Relaxed surfaces of GeTe2La3 (Immm)

Miller indices refer to the conventional cell with roughly a = 4.5 Å, b = 13.8 Å, c = 6.4 Å. A slab's termination, or an adsorbate's site, needn't be the most stable one. Unless it was free, the lattice is the bulk crystal's, which may come from another functional.

A (001) slab (3 Ge, 9 La and 6 Te atoms), relaxed in RPBE:
18
Lattice="4.5599 0 0 0 13.8995 0 0 0 22.1093" pbc="T T F"
Te 2.28 2.361 7.643
Te 2.28 11.539 7.643
La 0 4.856 7.897
Ge 2.28 6.95 7.949
La 0 9.044 7.897
La 0 0 8.091
Ge 0 0 11.055
La 2.28 2.09 11.055
Te 0 4.552 11.055
La 2.28 6.95 11.055
Te 0 9.347 11.055
La 2.28 11.81 11.055
La 0 0 14.019
La 0 4.856 14.212
Ge 2.28 6.95 14.16
La 0 9.044 14.212
Te 2.28 2.361 14.467
Te 2.28 11.539 14.467

A (001) slab with H added as an adsorbate (6 Ge, 1 H, 18 La and 12 Te atoms), relaxed in RPBE with the first 24 atoms held:
37
Lattice="9.1198 0 0 0 13.8995 0 0 0 22.1093" pbc="T T F"
Te 2.28 2.361 6.393
Te 6.84 2.361 6.393
Te 2.28 11.539 6.393
Te 6.84 11.539 6.393
La 0 4.856 6.647
La 4.56 4.856 6.647
La 0 9.044 6.647
La 4.56 9.044 6.647
Ge 2.28 6.95 6.699
Ge 6.84 6.95 6.699
La 0 0 6.841
La 4.56 0 6.841
Ge 0 0 9.805
Ge 4.56 0 9.805
La 2.28 2.09 9.805
La 6.84 2.09 9.805
Te 0 4.552 9.805
Te 4.56 4.552 9.805
La 2.28 6.95 9.805
La 6.84 6.95 9.805
Te 0 9.347 9.805
Te 4.56 9.347 9.805
La 2.28 11.81 9.805
La 6.84 11.81 9.805
La 0 0 12.775
La 4.56 0 12.77
Ge 2.416 6.95 12.813
Ge 6.704 6.95 12.813
La 4.56 4.831 12.949
La 4.56 9.068 12.949
La 0 4.986 13.069
La 0 8.913 13.069
Te 2.262 2.359 13.206
Te 6.858 2.359 13.206
Te 2.262 11.54 13.206
Te 6.858 11.54 13.206
H 0 6.95 14.143

A (001) slab with H added as an adsorbate (6 Ge, 1 H, 18 La and 12 Te atoms), relaxed in RPBE with the first 24 atoms held:
37
Lattice="9.1198 0 0 0 13.8995 0 0 0 22.1093" pbc="T T F"
Te 2.28 2.361 6.393
Te 6.84 2.361 6.393
Te 2.28 11.539 6.393
Te 6.84 11.539 6.393
La 0 4.856 6.647
La 4.56 4.856 6.647
La 0 9.044 6.647
La 4.56 9.044 6.647
Ge 2.28 6.95 6.699
Ge 6.84 6.95 6.699
La 0 0 6.841
La 4.56 0 6.841
Ge 0 0 9.805
Ge 4.56 0 9.805
La 2.28 2.09 9.805
La 6.84 2.09 9.805
Te 0 4.552 9.805
Te 4.56 4.552 9.805
La 2.28 6.95 9.805
La 6.84 6.95 9.805
Te 0 9.347 9.805
Te 4.56 9.347 9.805
La 2.28 11.81 9.805
La 6.84 11.81 9.805
La 0.016 0 12.765
La 4.544 0 12.765
Ge 2.28 6.95 12.843
La 4.626 4.802 12.934
La 9.054 4.802 12.934
La 4.626 9.098 12.934
La 9.054 9.098 12.934
Ge 6.84 6.95 12.955
Te 6.84 2.339 13.235
Te 2.28 2.379 13.231
Te 2.28 11.52 13.231
Te 6.84 11.56 13.235
H 2.28 6.95 14.463
